Relaxed point defects in HgS2La2O2 (C2/m)

Each is one defect in a periodic cell, named by the atoms that it adds and removes. Nearby atoms may have rearranged, and its site needn't be the most stable one. Unless it was free, the lattice is the bulk crystal's, which may come from another functional.

O in place of one La atom (Hg9La17O19S18, charge -3), loosely relaxed in r2SCAN:
63
Lattice="0.364 0 12.1818 0 -12.1925 0 10.2169 -6.0963 5.4321" pbc="T T T"
La 6.413 -8.176 3.641
La 6.399 -4.015 3.644
O 5.002 -14.459 3.694
O 5.008 -9.922 3.691
O 5.146 -6.101 3.68
S 2.47 -12.195 3.815
S 2.405 -8.101 3.751
S 2.402 -4.103 3.755
Hg 0.18 -12.191 4.045
O 5.333 -12.196 5.627
S 7.939 -6.093 5.608
La 4.011 -14.309 5.691
La 4.014 -10.079 5.687
O 5.278 -8.072 5.748
La 4.029 -6.098 5.748
O 5.273 -4.122 5.749
S 8.001 -14.336 5.765
S 8.003 -10.05 5.767
O 4.228 -12.193 6.666
La 6.51 -12.194 7.702
La 6.576 -8.111 7.722
La 6.572 -4.081 7.721
O 5.375 -14.304 7.771
O 5.378 -10.082 7.769
S 2.615 -8.123 7.802
O 5.299 -6.097 7.766
S 2.612 -4.081 7.803
Hg 0.303 -8.237 7.987
Hg 0.301 -3.964 7.99
S 2.304 -12.204 8.32
Hg 10.329 -14.164 9.455
Hg 10.327 -10.228 9.454
S 8.037 -14.201 9.724
S 8.035 -10.183 9.724
S 8.096 -6.094 9.724
La 4.153 -14.231 9.81
O 5.35 -12.193 9.781
La 4.152 -10.159 9.806
O 5.357 -8.103 9.781
La 4.118 -6.094 9.805
O 5.358 -4.089 9.783
O 5.445 -14.247 11.777
O 5.442 -10.136 11.776
La 6.654 -8.128 11.773
O 5.398 -6.097 11.781
La 6.652 -4.063 11.773
La 6.655 -12.19 11.86
S 2.718 -8.132 11.861
S 2.719 -4.061 11.863
S 2.697 -12.192 12.019
Hg 0.393 -12.189 12.15
Hg 0.425 -8.215 12.201
Hg 0.427 -3.976 12.2
S 8.231 -14.347 13.68
O 5.345 -12.193 13.672
S 8.23 -10.04 13.678
O 5.479 -8.102 13.794
S 7.967 -6.092 13.766
O 5.477 -4.089 13.795
La 4.283 -14.187 13.902
La 4.284 -10.198 13.898
La 4.26 -6.096 13.857
Hg 10.257 -6.101 13.876

O in place of one La atom (Hg9La17O19S18, charge -2, atomic moments summing to 0.8 μB), loosely relaxed in r2SCAN:
63
Lattice="0.364 0 12.1818 0 -12.1925 0 10.2169 -6.0963 5.4321" pbc="T T T"
Hg 0.061 -3.911 0.069
La 6.337 -4.032 3.647
O 4.916 -14.478 3.727
O 4.986 -9.945 3.741
La 6.382 -8.182 3.682
O 5.127 -6.106 3.717
S 2.418 -12.2 3.826
S 2.391 -8.12 3.815
S 2.358 -4.116 3.803
Hg 0.122 -0.003 4.067
O 6.752 -12.652 5.408
La 3.966 -14.291 5.743
S 7.848 -14.329 5.669
La 4.012 -10.124 5.733
S 7.883 -5.966 5.689
O 5.186 -12.224 5.821
S 8.014 -9.906 5.843
O 5.225 -8.095 5.796
La 3.973 -6.103 5.785
O 5.205 -4.102 5.795
O 5.294 -14.22 7.797
S 2.561 -12.194 7.818
La 6.554 -12.152 7.807
O 5.284 -10.154 7.792
S 2.564 -8.143 7.837
La 6.504 -8.106 7.775
O 5.24 -6.093 7.809
S 2.555 -4.064 7.848
La 6.47 -4.067 7.779
Hg 0.247 -8.231 8.014
Hg 0.255 -0.007 8.093
Hg 10.315 -14.18 9.496
Hg 10.281 -10.227 9.496
S 8.013 -14.212 9.723
S 8.034 -6.091 9.746
La 4.102 -14.212 9.848
O 5.31 -12.183 9.845
S 7.987 -10.161 9.776
O 5.292 -8.117 9.813
O 5.299 -4.076 9.811
La 4.093 -10.165 9.851
La 4.055 -6.095 9.852
O 5.405 -14.256 11.813
O 5.37 -10.12 11.824
La 6.616 -8.13 11.819
O 5.356 -6.106 11.818
La 6.617 -4.072 11.809
S 2.61 -12.186 11.866
La 6.598 -12.187 11.92
S 2.61 -8.108 11.911
S 2.706 -4.059 11.905
Hg 10.454 -10.069 13.46
S 8.174 -14.33 13.709
O 5.249 -12.196 13.7
S 8.165 -10.065 13.717
O 5.45 -8.095 13.849
S 8.169 -6.103 13.792
O 5.448 -4.111 13.827
La 4.219 -14.201 13.926
La 4.214 -6.103 13.899
La 4.238 -10.196 13.95
Hg 10.533 -18.238 17.547
Hg 10.523 -14.134 17.544

O in place of one Hg atom (Hg8La18O19S18, charge +2), loosely relaxed in r2SCAN:
63
Lattice="0.364 0 12.1818 0 -12.1925 0 10.2169 -6.0963 5.4321" pbc="T T T"
O 5.103 -14.231 3.75
La 6.332 -12.196 3.714
O 5.084 -10.164 3.748
La 6.324 -8.189 3.69
La 6.351 -4.026 3.69
S 2.399 -12.202 3.83
O 5.187 -6.099 3.763
S 2.394 -8.118 3.859
S 2.398 -4.084 3.859
Hg 10.182 -10.092 5.44
Hg 10.186 -14.251 5.466
S 7.882 -14.284 5.713
S 7.877 -10.071 5.708
La 3.931 -14.241 5.816
O 5.165 -12.192 5.793
La 3.917 -10.151 5.819
O 5.228 -8.124 5.792
La 3.967 -6.095 5.825
O 5.238 -4.074 5.79
O 5.214 -14.228 7.826
La 6.453 -12.196 7.801
O 5.213 -10.156 7.83
La 6.455 -8.17 7.832
O 5.292 -6.095 7.815
La 6.457 -4.017 7.835
S 2.536 -12.179 7.893
S 2.517 -8.117 7.896
S 2.512 -4.075 7.887
Hg 0.248 -12.178 8.22
Hg 10.3 -14.203 9.544
Hg 10.303 -10.183 9.538
Hg 10.314 -6.096 9.52
S 8.004 -6.092 9.713
S 7.988 -14.206 9.787
S 7.991 -10.177 9.784
La 3.993 -14.254 9.859
O 5.214 -12.196 9.861
La 4.019 -10.136 9.873
O 5.28 -8.127 9.855
La 4.038 -6.094 9.882
O 5.274 -4.056 9.852
S 2.428 -12.201 11.843
La 6.554 -12.195 11.848
La 6.575 -8.148 11.842
La 6.561 -4.034 11.842
O 5.26 -14.21 11.881
O 0.786 -11.855 11.934
O 5.296 -10.168 11.876
O 5.358 -6.091 11.884
S 2.637 -8.145 11.957
S 2.636 -4.05 11.96
Hg 10.421 -14.202 13.57
Hg 10.419 -10.176 13.575
S 8.11 -14.211 13.812
S 8.107 -10.175 13.818
O 5.335 -12.197 13.907
O 5.397 -8.141 13.91
S 8.128 -6.09 13.871
O 5.4 -4.054 13.92
La 4.134 -14.255 13.972
La 4.126 -10.147 13.95
La 4.17 -6.1 13.956
S 9.839 -6.454 16.424

O in place of one Hg atom (Hg8La18O19S18, charge -2), loosely relaxed in r2SCAN:
63
Lattice="0.364 0 12.1818 0 -12.1925 0 10.2169 -6.0963 5.4321" pbc="T T T"
O 1.519 -10.896 0.993
O 5.134 -14.253 3.733
La 6.357 -12.207 3.694
O 5.118 -10.195 3.745
La 6.339 -8.116 3.715
O 5.031 -6.114 3.686
La 6.378 -4.145 3.732
S 2.38 -8.154 3.776
S 2.394 -4.085 3.766
S 2.45 -12.284 3.878
Hg 0.128 -0.008 3.917
S 7.734 -6.147 5.648
S 7.946 -14.299 5.695
S 7.889 -10.203 5.681
O 5.082 -8.179 5.749
O 5.108 -4.069 5.747
La 3.939 -14.248 5.781
O 5.195 -12.23 5.766
La 3.931 -10.205 5.776
La 3.928 -6.122 5.771
La 6.48 -12.214 7.746
La 6.489 -8.092 7.678
La 6.521 -4.161 7.668
O 5.256 -14.256 7.776
O 5.251 -10.19 7.77
S 2.511 -8.17 7.844
O 5.16 -6.116 7.79
S 2.513 -4.08 7.85
S 2.525 -12.23 7.917
Hg 10.311 -10.165 9.442
Hg 10.298 -14.265 9.451
S 7.999 -14.246 9.735
S 8.015 -10.169 9.719
S 8.043 -6.094 9.698
La 4.102 -14.265 9.811
O 5.3 -12.22 9.81
O 5.314 -8.125 9.798
La 4.058 -6.112 9.835
O 5.312 -4.076 9.798
La 4.081 -10.169 9.869
O 5.351 -14.237 11.828
La 6.595 -12.201 11.815
O 5.444 -10.159 11.807
S 2.692 -8.052 11.83
La 6.598 -8.133 11.809
O 5.372 -6.093 11.82
La 6.595 -4.079 11.804
S 2.641 -4.013 11.893
S 2.545 -12.005 12.089
Hg 0.411 -8.355 12.201
Hg 10.433 -14.276 13.556
Hg 10.434 -10.152 13.567
Hg 10.439 -6.121 13.616
S 8.133 -14.259 13.805
La 4.069 -10.224 13.847
S 8.136 -10.16 13.816
S 8.126 -6.105 13.769
La 4.194 -14.215 13.911
O 5.492 -12.237 13.886
O 5.419 -8.116 13.856
La 4.175 -6.117 13.877
O 5.428 -4.08 13.861
Hg 10.553 -10.103 17.59

O in place of one Hg atom (Hg8La18O19S18, charge -4), loosely relaxed in r2SCAN:
63
Lattice="0.364 0 12.1818 0 -12.1925 0 10.2169 -6.0963 5.4321" pbc="T T T"
S 2.333 -12.174 3.691
La 6.43 -12.145 3.747
O 5.09 -10.149 3.731
O 5.142 -14.212 3.752
La 6.387 -8.165 3.757
S 2.44 -8.104 3.796
O 5.163 -6.084 3.776
S 2.439 -4.048 3.805
La 6.38 -4.045 3.751
Hg 0.14 -8.151 4.017
Hg 0.129 -4.011 3.977
S 7.895 -14.271 5.72
S 7.859 -10.148 5.712
La 3.944 -14.21 5.796
O 5.122 -12.186 5.753
La 3.944 -10.153 5.79
O 5.121 -8.097 5.774
La 3.927 -6.074 5.82
O 5.136 -4.048 5.777
S 7.855 -6.032 5.907
O 9.396 -5.729 6.41
La 6.499 -12.144 7.706
O 5.244 -14.2 7.78
O 5.173 -10.166 7.808
La 6.465 -8.115 7.768
O 5.142 -6.083 7.818
La 6.496 -4.086 7.778
S 2.549 -12.183 7.854
S 2.535 -8.105 7.92
S 2.545 -4.007 7.869
Hg 0.26 -12.198 8.182
Hg 0.252 -8.019 8.287
Hg 0.249 -4.113 8.273
Hg 10.206 -18.221 8.613
S 8.066 -14.218 9.737
S 8.053 -10.146 9.727
S 8.023 -6.121 9.692
O 5.433 -12.18 9.794
O 5.358 -4.048 9.839
La 4.086 -14.197 9.946
La 4.074 -10.214 9.928
O 5.287 -8.125 9.859
La 4.042 -6.041 9.93
La 6.637 -12.171 11.826
La 6.644 -8.109 11.814
La 6.649 -4.072 11.82
O 5.533 -14.234 11.863
S 2.882 -12.201 11.89
O 5.475 -10.122 11.854
O 5.448 -6.1 11.873
S 2.7 -8.16 11.993
S 2.773 -4.045 12.005
Hg 0.363 -8.103 12.149
S 8.13 -10.104 13.763
La 4.194 -14.18 13.851
S 8.161 -14.209 13.857
O 5.549 -12.176 13.916
La 4.187 -10.222 13.874
O 5.463 -8.115 13.902
La 4.234 -6.056 13.9
S 8.178 -6.089 13.874
O 5.519 -4.056 13.914
Hg 10.54 -11.337 16.488

O in place of one Hg atom (Hg8La18O19S18, charge +1, atomic moments summing to 0.7 μB), loosely relaxed in r2SCAN:
63
Lattice="0.364 0 12.1818 0 -12.1925 0 10.2169 -6.0963 5.4321" pbc="T T T"
O 5.102 -14.234 3.746
La 6.331 -12.198 3.711
O 5.092 -10.165 3.746
La 6.327 -8.184 3.678
La 6.349 -4.032 3.678
S 2.398 -12.197 3.829
S 2.391 -8.12 3.849
O 5.18 -6.1 3.758
S 2.395 -4.082 3.853
Hg 10.177 -10.105 5.446
Hg 10.181 -14.269 5.461
S 7.877 -14.295 5.712
S 7.872 -10.08 5.71
La 3.925 -14.232 5.813
O 5.169 -12.195 5.787
La 3.916 -10.159 5.814
O 5.226 -8.123 5.786
La 3.966 -6.099 5.816
O 5.235 -4.077 5.784
O 5.204 -14.225 7.824
La 6.447 -12.196 7.798
O 5.21 -10.163 7.823
La 6.442 -8.178 7.83
O 5.283 -6.098 7.808
La 6.438 -4.015 7.833
S 2.523 -12.184 7.862
S 2.512 -8.119 7.884
S 2.511 -4.076 7.881
Hg 10.298 -14.211 9.537
Hg 10.301 -10.179 9.534
Hg 10.312 -6.097 9.501
S 7.999 -6.094 9.678
S 7.986 -14.211 9.785
S 7.991 -10.177 9.782
O 5.269 -8.138 9.847
O 5.257 -4.053 9.849
La 3.98 -14.232 9.865
O 5.228 -12.198 9.86
La 4.009 -10.157 9.874
La 4.035 -6.102 9.874
La 6.557 -12.196 11.846
La 6.57 -8.143 11.84
La 6.55 -4.046 11.84
O 5.266 -14.21 11.878
O 5.309 -10.169 11.876
O 5.337 -6.096 11.875
S 2.52 -12.172 11.959
S 2.631 -8.149 11.955
S 2.628 -4.058 11.955
O 0.86 -11.82 12.138
Hg 10.419 -14.218 13.562
Hg 10.418 -10.169 13.572
Hg 10.431 -6.1 13.565
S 8.108 -14.221 13.812
S 8.109 -10.176 13.819
S 8.104 -6.109 13.837
O 5.353 -12.198 13.906
La 4.129 -10.157 13.947
O 5.392 -8.139 13.908
O 5.392 -4.058 13.913
La 4.13 -14.242 13.964
La 4.163 -6.102 13.95
S 9.933 -6.317 16.529

O in place of one Hg atom (Hg8La18O19S18, charge -1, atomic moments summing to 0.7 μB), loosely relaxed in r2SCAN:
63
Lattice="0.364 0 12.1818 0 -12.1925 0 10.2169 -6.0963 5.4321" pbc="T T T"
O 5.154 -14.258 3.738
La 6.367 -12.21 3.692
O 5.122 -10.186 3.734
La 6.382 -8.104 3.727
O 5.059 -6.12 3.699
La 6.416 -4.157 3.742
S 2.433 -12.257 3.835
S 2.392 -8.16 3.776
S 2.394 -4.089 3.78
Hg 10.184 -10.065 5.414
S 7.915 -14.247 5.679
S 7.884 -10.203 5.674
O 5.11 -8.169 5.748
S 7.806 -6.144 5.669
O 5.132 -4.079 5.75
La 3.951 -14.254 5.782
O 5.19 -12.219 5.762
La 3.936 -10.19 5.778
La 3.923 -6.121 5.774
La 6.496 -12.211 7.741
La 6.523 -8.087 7.67
La 6.545 -4.158 7.669
O 5.278 -14.256 7.764
O 5.259 -10.177 7.77
S 2.516 -8.158 7.843
O 5.187 -6.117 7.786
S 2.528 -12.219 7.948
S 2.516 -4.082 7.853
Hg 10.332 -6.126 9.422
Hg 10.308 -14.26 9.457
Hg 10.309 -10.176 9.47
S 8.007 -14.247 9.73
S 8.005 -10.173 9.73
S 8.03 -6.117 9.729
La 4.131 -14.285 9.791
O 5.282 -12.209 9.811
La 4.104 -10.131 9.797
O 5.319 -8.133 9.797
La 4.066 -6.105 9.83
O 5.334 -4.091 9.796
O 5.362 -14.24 11.832
La 6.589 -12.207 11.81
O 5.33 -10.19 11.828
La 6.59 -8.148 11.811
O 5.371 -6.105 11.828
La 6.62 -4.086 11.807
S 2.674 -8.054 11.854
S 2.638 -3.931 11.902
S 2.233 -12.222 12.144
Hg 0.373 -8.209 12.164
O 1.852 -10.918 12.96
Hg 10.433 -14.261 13.544
Hg 10.43 -10.164 13.545
Hg 10.434 -6.13 13.617
S 8.131 -14.253 13.805
S 8.126 -10.17 13.8
S 8.121 -6.125 13.76
La 4.236 -14.26 13.939
O 5.438 -12.217 13.878
La 4.156 -10.183 13.919
O 5.417 -8.139 13.867
La 4.185 -6.114 13.895
O 5.449 -4.093 13.873

S in place of one La atom (Hg9La17O18S19, charge +1), loosely relaxed in r2SCAN:
63
Lattice="0.364 0 12.1818 0 -12.1925 0 10.2169 -6.0963 5.4321" pbc="T T T"
Hg 0.004 -0.002 0.007
Hg 0.04 -8.192 0.061
Hg 0.044 -3.998 0.064
O 5.12 -13.874 3.724
S 5.646 -12.198 3.714
O 5.116 -10.487 3.726
La 6.472 -8.191 3.689
O 5.252 -6.097 3.72
La 6.479 -4.015 3.691
S 2.307 -12.193 3.803
S 2.436 -8.128 3.799
S 2.438 -4.06 3.801
O 5.129 -12.188 5.361
O 5.2 -8.199 5.682
La 4.013 -6.097 5.749
S 7.909 -6.1 5.656
O 5.2 -3.993 5.676
La 3.868 -14.262 5.816
S 7.967 -14.328 5.792
La 3.865 -10.123 5.816
S 7.971 -10.06 5.794
O 5.26 -14.135 7.703
La 6.604 -12.194 7.71
O 5.263 -10.253 7.704
La 6.512 -8.15 7.733
O 5.278 -6.095 7.743
La 6.513 -4.043 7.731
S 2.56 -12.196 7.865
S 2.603 -8.126 7.863
S 2.602 -4.066 7.859
Hg 0.278 -8.209 8.037
Hg 0.28 -3.982 8.036
Hg 0.242 -0.003 8.113
Hg 10.336 -14.226 9.485
Hg 10.337 -10.154 9.482
Hg 10.231 -6.096 9.491
S 8.026 -14.197 9.737
S 8.028 -10.188 9.735
S 7.935 -6.094 9.749
La 4.131 -14.185 9.848
O 5.436 -12.193 9.818
La 4.133 -10.199 9.847
O 5.337 -8.174 9.819
La 4.121 -6.096 9.849
O 5.337 -4.015 9.819
La 6.634 -8.152 11.839
La 6.634 -4.042 11.839
O 5.384 -14.137 11.925
S 2.688 -12.194 11.942
La 6.723 -12.192 11.863
O 5.385 -10.249 11.922
S 2.714 -8.13 11.921
O 5.4 -6.095 11.885
S 2.714 -4.062 11.922
S 8.196 -14.327 13.692
S 8.199 -10.063 13.693
S 8.153 -6.098 13.828
La 4.108 -14.261 13.893
La 4.109 -10.124 13.894
La 4.256 -6.094 13.944
O 5.443 -8.197 13.958
O 5.447 -3.992 13.964
O 5.395 -12.188 14.266

S in place of one La atom (Hg9La17O18S19, charge -1), loosely relaxed in r2SCAN:
63
Lattice="0.364 0 12.1818 0 -12.1925 0 10.2169 -6.0963 5.4321" pbc="T T T"
Hg 0.057 -8.212 0.078
Hg 0.04 -3.986 0.08
La 6.425 -8.184 3.696
O 5.198 -6.078 3.731
La 6.46 -4.048 3.703
O 5.185 -14.108 3.824
O 5.016 -9.943 3.77
S 2.397 -8.092 3.803
S 2.44 -4.051 3.808
S 2.441 -12.237 3.858
S 5.456 -12.453 3.977
Hg 0.126 -4.052 4.033
O 5.242 -12.298 5.635
S 7.887 -6.083 5.678
O 5.179 -4.03 5.731
S 7.989 -14.356 5.813
La 3.947 -10.087 5.752
S 7.974 -10.054 5.81
O 5.211 -8.099 5.795
La 3.993 -6.105 5.779
La 3.829 -14.334 5.9
O 5.241 -14.195 7.749
La 6.582 -12.205 7.738
O 5.295 -10.226 7.723
La 6.53 -8.127 7.745
La 6.519 -4.061 7.749
O 5.269 -6.077 7.778
S 2.558 -12.211 7.855
S 2.589 -8.139 7.852
S 2.562 -4.097 7.885
Hg 0.27 -8.227 8.029
Hg 0.241 -3.98 8.038
Hg 0.25 -12.182 8.121
Hg 10.31 -14.186 9.472
Hg 10.332 -6.13 9.498
S 8.008 -14.218 9.729
S 8.043 -10.174 9.724
S 8.001 -6.082 9.737
O 5.38 -12.198 9.8
La 4.141 -10.175 9.842
O 5.331 -8.132 9.793
O 5.327 -4.056 9.799
La 4.114 -14.216 9.856
La 4.104 -6.097 9.851
O 5.392 -14.261 11.814
O 5.426 -10.139 11.815
La 6.651 -8.122 11.811
La 6.649 -4.053 11.817
S 2.634 -12.192 11.887
La 6.673 -12.195 11.868
S 2.718 -8.136 11.928
O 5.392 -6.07 11.851
S 2.703 -4.054 11.927
S 8.196 -14.337 13.704
O 5.306 -12.233 13.657
S 8.173 -10.051 13.701
La 4.187 -14.186 13.84
S 8.167 -6.077 13.823
La 4.272 -10.183 13.929
O 5.487 -8.098 13.86
La 4.261 -6.09 13.924
O 5.476 -4.004 13.945
Hg 10.549 -6.082 17.573

S in place of one La atom (Hg9La17O18S19, charge -3), loosely relaxed in r2SCAN:
63
Lattice="0.364 0 12.1818 0 -12.1925 0 10.2169 -6.0963 5.4321" pbc="T T T"
Hg 0.038 -3.97 0.069
Hg 0.165 -8.219 0.2
S 5.936 -13.542 3.591
O 4.974 -9.95 3.712
La 6.374 -8.196 3.692
O 5.142 -6.074 3.728
La 6.438 -4.054 3.702
O 4.568 -14.6 3.772
S 2.439 -12.162 3.789
S 2.382 -8.09 3.792
S 2.344 -4.146 3.801
Hg 0.156 -12.147 4.051
S 7.863 -6.091 5.669
La 4.007 -10.148 5.757
S 7.974 -10.051 5.796
O 5.255 -8.073 5.781
La 4.021 -6.064 5.791
O 5.26 -4.044 5.814
La 3.927 -14.166 5.947
S 8.125 -14.383 5.957
O 4.935 -12.167 6.117
La 6.508 -12.159 7.711
O 5.334 -10.08 7.821
Hg 0.389 -8.276 7.843
S 2.7 -8.087 7.831
La 6.541 -8.091 7.754
O 5.293 -6.063 7.802
La 6.549 -4.049 7.774
O 5.309 -14.244 7.851
S 2.491 -12.133 7.907
S 2.57 -4.041 7.892
Hg 0.253 -3.966 8.054
Hg 10.302 -14.145 9.483
Hg 10.278 -10.266 9.484
S 8.007 -14.171 9.771
O 5.334 -12.158 9.822
La 4.152 -10.105 9.838
S 7.993 -10.132 9.758
O 5.362 -8.056 9.815
S 8.075 -6.061 9.757
O 5.341 -4.053 9.831
La 4.133 -14.195 9.86
La 4.125 -6.062 9.85
O 5.435 -14.238 11.795
S 2.577 -12.144 11.827
O 5.445 -10.052 11.782
La 6.663 -8.085 11.816
O 5.414 -6.056 11.834
La 6.676 -4.036 11.825
La 6.63 -12.14 11.861
S 2.781 -8.068 11.894
S 2.696 -4.03 11.902
O 5.099 -12.11 13.476
S 8.349 -14.359 13.633
Hg 10.426 -18.245 13.658
S 8.181 -10.062 13.727
La 4.186 -14.147 13.796
O 5.49 -8.057 13.849
O 5.502 -4.048 13.845
La 4.222 -10.111 13.912
La 4.259 -6.053 13.911
S 8.126 -6.091 13.856
Hg 10.504 -6.07 17.49

S in place of one La atom (Hg9La17O18S19, charge -2, atomic moments summing to 0.7 μB), loosely relaxed in r2SCAN:
63
Lattice="0.364 0 12.1818 0 -12.1925 0 10.2169 -6.0963 5.4321" pbc="T T T"
Hg 0.004 -3.992 0.069
Hg 0.15 -8.195 0.191
O 5.023 -14.085 3.738
S 6.503 -13.344 3.687
O 4.963 -9.964 3.725
La 6.372 -8.21 3.697
O 5.153 -6.081 3.722
La 6.432 -4.049 3.695
S 2.391 -12.192 3.79
S 2.347 -8.058 3.793
S 2.447 -4.009 3.794
Hg 0.138 -4.032 4.05
S 7.864 -6.073 5.671
O 5.221 -4.001 5.726
La 4.004 -10.173 5.753
S 7.941 -10.054 5.791
O 5.236 -8.084 5.784
La 4.005 -6.081 5.774
La 3.885 -14.17 5.906
S 8.121 -14.369 6.042
O 4.975 -12.223 6.015
La 6.489 -12.187 7.706
O 5.242 -14.26 7.826
O 5.312 -10.122 7.813
Hg 0.379 -8.219 7.84
S 2.683 -8.114 7.836
La 6.518 -8.111 7.752
O 5.262 -6.063 7.783
La 6.501 -4.054 7.771
S 2.48 -12.167 7.899
S 2.547 -4.071 7.865
Hg 10.32 -18.248 9.48
Hg 10.258 -14.151 9.476
S 7.958 -14.207 9.749
O 5.313 -12.187 9.818
La 4.13 -10.143 9.846
S 8.056 -10.145 9.752
O 5.337 -8.09 9.822
S 8.021 -6.067 9.755
O 5.301 -4.07 9.824
La 4.079 -14.218 9.854
La 4.093 -6.087 9.852
O 5.36 -14.255 11.812
O 5.424 -10.125 11.815
La 6.638 -8.115 11.823
La 6.621 -4.051 11.807
S 2.595 -12.175 11.862
La 6.615 -12.186 11.863
S 2.769 -8.112 11.91
O 5.383 -6.063 11.853
S 2.664 -4.069 11.911
S 8.32 -14.371 13.473
Hg 10.447 -10.078 13.47
O 5.214 -12.224 13.649
Hg 10.407 -6.069 13.627
S 8.161 -10.071 13.724
La 4.119 -14.169 13.806
S 8.106 -6.08 13.844
La 4.245 -10.173 13.938
O 5.47 -8.084 13.852
La 4.244 -6.08 13.922
O 5.463 -3.994 13.917
Hg 10.517 -6.072 17.547

La in place of one O atom (Hg9La19O17S18, charge +5), loosely relaxed in r2SCAN:
63
Lattice="0.364 0 12.1818 0 -12.1925 0 10.2169 -6.0963 5.4321" pbc="T T T"
La 3.443 -9.858 1.874
La 3.441 -2.331 1.874
O 5.046 -14.002 3.506
O 5.044 -10.379 3.515
La 6.307 -8.134 3.694
La 6.304 -4.056 3.692
S 2.287 -12.195 3.828
Hg 0.289 -8.644 3.798
O 5.112 -6.096 3.787
Hg 0.29 -3.553 3.802
La 6.471 -12.192 3.879
S 2.509 -8.082 3.953
S 2.511 -4.11 3.953
Hg 10.063 -14.166 5.431
Hg 10.063 -10.219 5.434
Hg 10.206 -6.096 5.551
S 7.764 -14.227 5.659
S 7.764 -10.152 5.659
S 7.89 -6.092 5.697
O 5.203 -12.193 5.811
O 5.138 -8.225 5.765
La 3.935 -6.098 5.84
O 5.135 -3.966 5.763
La 3.91 -14.163 5.856
La 3.914 -10.221 5.855
La 6.524 -12.193 7.788
La 6.427 -8.111 7.772
O 5.177 -6.097 7.802
La 6.422 -4.079 7.771
S 2.482 -8.143 7.897
S 2.481 -4.053 7.899
O 5.18 -14.103 7.969
S 2.519 -12.197 8.034
O 5.182 -10.283 7.969
S 8.224 -14.541 9.472
S 8.226 -9.846 9.478
Hg 10.177 -6.098 9.537
S 7.868 -6.095 9.788
La 3.84 -9.984 9.898
O 5.191 -8.142 9.856
La 3.967 -6.098 9.89
O 5.188 -4.052 9.856
La 3.837 -2.208 9.9
O 6.663 -12.191 10.429
La 8.77 -12.197 10.941
La 6.507 -8.108 11.838
La 6.505 -4.082 11.838
O 5.28 -6.097 11.883
O 5.052 -14.267 11.971
O 5.051 -10.117 11.972
S 2.513 -8.054 11.977
S 2.514 -4.143 11.981
S 2.71 -12.2 12.086
La 5.784 -12.192 12.433
Hg 10.401 -14.225 13.515
S 8.066 -14.025 13.464
S 8.063 -10.358 13.467
Hg 10.399 -10.161 13.515
Hg 10.403 -6.1 13.654
S 8.082 -6.098 13.829
O 5.325 -8.116 13.927
O 5.323 -4.077 13.925
La 4.115 -6.096 13.953

La in place of one O atom (Hg9La19O17S18, charge +4, atomic moments summing to 0.5 μB), loosely relaxed in r2SCAN:
63
Lattice="0.364 0 12.1818 0 -12.1925 0 10.2169 -6.0963 5.4321" pbc="T T T"
La 3.452 -9.863 1.872
La 3.453 -2.334 1.878
O 5.032 -10.369 3.539
O 5.021 -14.029 3.555
La 6.313 -8.134 3.695
La 6.31 -4.058 3.699
S 2.293 -12.195 3.829
O 5.113 -6.098 3.795
Hg 0.287 -3.588 3.827
La 6.454 -12.199 3.856
Hg 0.286 -8.616 3.856
S 2.513 -8.082 3.957
S 2.513 -4.12 3.959
Hg 10.068 -14.153 5.422
Hg 10.068 -10.232 5.422
Hg 10.208 -6.097 5.547
S 7.769 -10.165 5.645
S 7.769 -14.217 5.657
S 7.895 -6.093 5.7
O 5.192 -12.195 5.812
O 5.158 -8.223 5.759
O 5.147 -3.977 5.765
La 3.91 -14.175 5.862
La 3.913 -10.212 5.865
La 3.929 -6.107 5.867
La 6.516 -12.195 7.786
La 6.431 -8.115 7.77
O 5.215 -6.098 7.803
La 6.428 -4.078 7.771
S 2.544 -8.161 7.932
S 2.517 -4.056 7.927
O 5.188 -14.117 7.958
S 2.528 -12.2 8.033
O 5.195 -10.274 7.956
S 8.215 -14.551 9.485
S 8.218 -9.841 9.467
Hg 10.185 -6.1 9.537
S 7.88 -6.095 9.798
La 3.858 -9.985 9.891
O 5.224 -8.143 9.865
La 3.985 -6.103 9.881
O 5.214 -4.056 9.86
La 3.851 -2.212 9.891
O 6.527 -12.188 10.363
La 8.709 -12.191 10.946
La 6.515 -8.115 11.853
O 5.288 -6.096 11.895
La 6.512 -4.069 11.854
O 5.02 -14.301 11.977
O 5.031 -10.088 11.986
S 2.52 -8.049 11.988
S 2.519 -4.149 11.989
S 2.704 -12.2 12.082
La 5.771 -12.201 12.401
Hg 10.432 -13.764 13.345
Hg 10.413 -10.503 13.431
S 7.982 -13.995 13.479
S 8.013 -10.367 13.468
Hg 10.411 -6.095 13.661
S 8.087 -6.094 13.839
O 5.324 -8.112 13.941
O 5.32 -4.082 13.942
La 4.121 -6.098 13.961
